Relaxed structures: TiNBr on WSeS

In the stack, the two sheets are strained by up to about 3% to share a cell.

The stack (Br22N22S16Se16Ti22W16), relaxed in r2SCAN+rVV10:
114
Lattice="8.5476 0 0 -2.7197 16.9626 0 0 0 26.1624" pbc="T T F"
Se 4.872 0.704 6.997
Se 7.908 1.765 6.997
Se 2.395 2.826 6.997
Se 5.431 3.886 6.998
Se -0.082 4.947 6.999
Se 2.954 6.006 6.998
Se 5.99 7.067 6.999
Se 0.477 8.127 6.999
Se 3.512 9.187 7
Se 6.548 10.247 7.001
Se 1.035 11.307 7.001
Se 4.071 12.367 7
Se -1.442 13.427 7
Se 1.594 14.487 6.999
Se 4.629 15.548 6.999
Se -0.883 16.608 6.998
W 0.002 0.003 8.701
W 3.037 1.064 8.698
W 6.071 2.125 8.696
W 0.56 3.184 8.698
W 3.596 4.243 8.7
W 6.632 5.303 8.701
W 1.12 6.364 8.7
W 4.154 7.424 8.7
W -1.358 8.485 8.702
W 1.677 9.544 8.703
W 4.712 10.604 8.703
W -0.8 11.665 8.704
W 2.235 12.726 8.702
W 5.27 13.787 8.701
W -0.241 14.847 8.701
W 2.794 15.905 8.701
S 4.874 0.708 10.223
S 7.904 1.766 10.221
S 2.392 2.824 10.228
S 5.431 3.884 10.233
S -0.079 4.945 10.233
S 2.957 6.003 10.228
S 5.99 7.062 10.226
S 0.477 8.123 10.231
S 3.512 9.185 10.237
S 6.546 10.246 10.238
S 1.037 11.307 10.235
S 4.072 12.369 10.231
S -1.445 13.429 10.231
S 1.591 14.488 10.234
S 4.628 15.548 10.235
S -0.881 16.61 10.231
Br 4.582 0.166 13.686
Br 8.225 1.711 13.689
Br 3.316 3.256 13.682
Br 6.95 4.798 13.679
Br 2.036 6.341 13.683
Br 5.677 7.885 13.683
Br 0.77 9.426 13.68
Br 4.408 10.963 13.678
Br -0.5 12.505 13.679
Br 3.138 14.048 13.678
Br -1.775 15.588 13.679
Ti 0.309 0.17 15.671
Ti 3.948 1.712 15.671
Ti 7.586 3.254 15.671
Ti 2.676 4.796 15.671
Ti 6.315 6.338 15.67
Ti 1.404 7.88 15.67
Ti 5.042 9.422 15.669
Ti 0.134 10.964 15.669
Ti 3.771 12.507 15.669
Ti -1.139 14.048 15.669
Ti 2.5 15.59 15.671
N 2.129 0.941 16.069
N 5.767 2.484 16.069
N 0.857 4.025 16.069
N 4.495 5.566 16.069
N -0.414 7.109 16.069
N 3.224 8.65 16.069
N 6.862 10.193 16.069
N 1.952 11.736 16.069
N 5.59 13.277 16.069
N 0.681 14.819 16.069
N 4.319 16.361 16.069
N 4.584 0.17 16.777
N 8.222 1.712 16.777
N 3.312 3.254 16.776
N 6.95 4.797 16.777
N 2.041 6.338 16.776
N 5.679 7.88 16.776
N 0.769 9.422 16.776
N 4.407 10.965 16.776
N -0.503 12.507 16.777
N 3.136 14.047 16.777
N -1.774 15.59 16.776
Ti 6.402 0.941 17.174
Ti 1.494 2.483 17.175
Ti 5.131 4.026 17.175
Ti 0.222 5.567 17.175
Ti 3.86 7.109 17.175
Ti -1.05 8.651 17.174
Ti 2.588 10.193 17.174
Ti 6.226 11.735 17.174
Ti 1.316 13.277 17.175
Ti 4.955 14.818 17.175
Ti 0.044 16.361 17.174
Br 2.129 0.941 19.163
Br 5.767 2.483 19.163
Br 0.858 4.026 19.163
Br 4.495 5.567 19.163
Br -0.415 7.108 19.163
Br 3.224 8.652 19.164
Br 6.862 10.193 19.163
Br 1.952 11.736 19.163
Br 5.591 13.278 19.163
Br 0.68 14.82 19.163
Br 4.319 16.362 19.163
